Relaxed structures: Au(111) on TaN-ended Ta2N(10−11) (ε-Fe2N structure)

The metal film is strained to fit the substrate, and the learned potential PET-MAD placed it. DFT then relaxed the substrate's upper half and the film's two nearest planes, with the rest of the film rigid.

The strained film alone (40 Au atoms), relaxed in r2SCAN+rVV10:
40
Lattice="-5.2859 4.9132 0 -9.1474 -4.9132 0 0 0 29.7648" pbc="T T F"
Au -9.169 -0.697 16.849
Au -3.383 -0.696 16.848
Au -7.953 -3.161 16.876
Au -10.837 -3.145 16.859
Au -12.044 -0.704 16.855
Au -6.275 -0.689 16.852
Au -10.37 1.768 16.855
Au -7.474 1.767 16.859
Au -4.583 1.767 16.868
Au -5.781 4.229 16.858
Au -9.405 -2.325 19.295
Au -6.512 -2.325 19.3
Au -13.496 0.122 19.304
Au -10.609 0.125 19.289
Au -7.731 0.121 19.283
Au -4.836 0.124 19.285
Au -1.952 0.125 19.289
Au -8.917 2.588 19.291
Au -6.035 2.581 19.291
Au -3.147 2.582 19.295
Au -9.655 -3.978 21.677
Au -10.854 -1.522 21.677
Au -7.968 -1.522 21.677
Au -5.081 -1.522 21.677
Au -12.054 0.935 21.677
Au -9.167 0.935 21.677
Au -6.281 0.935 21.677
Au -3.394 0.935 21.677
Au -7.48 3.391 21.677
Au -4.594 3.391 21.677
Au -11.017 -3.16 24.044
Au -8.13 -3.16 24.044
Au -12.216 -0.703 24.044
Au -9.33 -0.703 24.044
Au -6.443 -0.703 24.044
Au -3.556 -0.703 24.044
Au -10.53 1.754 24.044
Au -7.643 1.754 24.044
Au -4.756 1.754 24.044
Au -5.956 4.21 24.044

The substrate's slab alone (18 N and 36 Ta atoms), relaxed in r2SCAN+rVV10:
54
Lattice="-5.2859 4.9132 0 -9.1474 -4.9132 0 0 0 29.7648" pbc="T T F"
Ta -9.356 -3.283 5.5
Ta -7.426 1.63 5.5
Ta -10.046 2.124 5.998
Ta -2.83 2.124 5.998
Ta -7.069 -0.966 6.497
Ta -5.138 3.947 6.497
N -12.227 -0.848 6.634
N -5.011 -0.848 6.634
Ta -10.133 -0.786 6.986
Ta -2.916 -0.786 6.986
N -8.636 -2.254 7.172
N -6.705 2.659 7.172
Ta -7.184 -3.817 7.468
Ta -5.253 1.096 7.468
N -10.327 1.212 7.834
N -3.11 1.212 7.834
Ta -10.109 -3.59 8.128
Ta -8.179 1.324 8.128
Ta -12.45 -1.741 8.697
Ta -5.233 -1.741 8.697
Ta -8.184 -1.52 9.16
Ta -6.253 3.393 9.16
Ta -10.525 0.354 9.782
Ta -3.309 0.354 9.782
N -8.388 0.46 10.05
N -1.171 0.46 10.05
Ta -8.167 -4.344 10.294
Ta -6.236 0.569 10.294
N -11.983 -0.961 10.627
N -4.766 -0.961 10.627
Ta -10.533 -2.494 10.945
Ta -8.602 2.419 10.945
N -8.403 -2.416 11.16
N -6.473 2.497 11.16
Ta -6.269 -2.27 11.401
Ta -4.339 2.643 11.401
Ta -8.552 -0.456 11.96
Ta -1.335 -0.456 11.96
Ta -11.663 -0.17 12.6
Ta -4.447 -0.17 12.6
Ta -8.611 -3.264 13.153
Ta -6.681 1.649 13.153
N -6.478 -3.151 13.431
N -4.547 1.762 13.431
Ta -9.628 1.764 13.544
Ta -2.412 1.764 13.544
N -8.076 0.294 14.004
N -0.859 0.294 14.004
Ta -6.583 -1.227 14.088
Ta -4.652 3.686 14.088
Ta -9.705 -1.013 14.406
Ta -2.488 -1.013 14.406
N -11.748 -1.33 14.549
N -4.532 -1.33 14.549

The strained film alone (40 Au atoms), relaxed in r2SCAN+rVV10:
40
Lattice="-5.2859 4.9132 0 -9.1474 -4.9132 0 0 0 29.7648" pbc="T T F"
Au -10.67 -2.547 16.398
Au -7.783 -2.547 16.398
Au -4.896 -2.547 16.398
Au -11.869 -0.091 16.398
Au -8.983 -0.09 16.398
Au -6.096 -0.09 16.398
Au -3.209 -0.09 16.398
Au -0.323 -0.09 16.398
Au -7.296 2.366 16.398
Au -4.409 2.366 16.398
Au -7.998 -4.191 18.834
Au -12.084 -1.734 18.834
Au -9.197 -1.734 18.834
Au -6.311 -1.734 18.834
Au -3.424 -1.734 18.834
Au -10.397 0.722 18.834
Au -7.51 0.723 18.834
Au -4.624 0.723 18.834
Au -1.737 0.723 18.834
Au -5.823 3.179 18.834
Au -9.399 -3.375 21.214
Au -6.512 -3.375 21.214
Au -10.598 -0.918 21.214
Au -7.712 -0.918 21.214
Au -4.825 -0.918 21.214
Au -1.938 -0.918 21.214
Au -8.911 1.538 21.214
Au -6.025 1.538 21.214
Au -3.138 1.538 21.214
Au -4.338 3.995 21.214
Au -10.761 -2.556 23.581
Au -7.874 -2.556 23.581
Au -4.987 -2.556 23.581
Au -11.96 -0.099 23.581
Au -9.074 -0.099 23.581
Au -6.187 -0.099 23.581
Au -3.3 -0.099 23.581
Au -0.414 -0.099 23.581
Au -7.387 2.357 23.581
Au -4.5 2.357 23.581
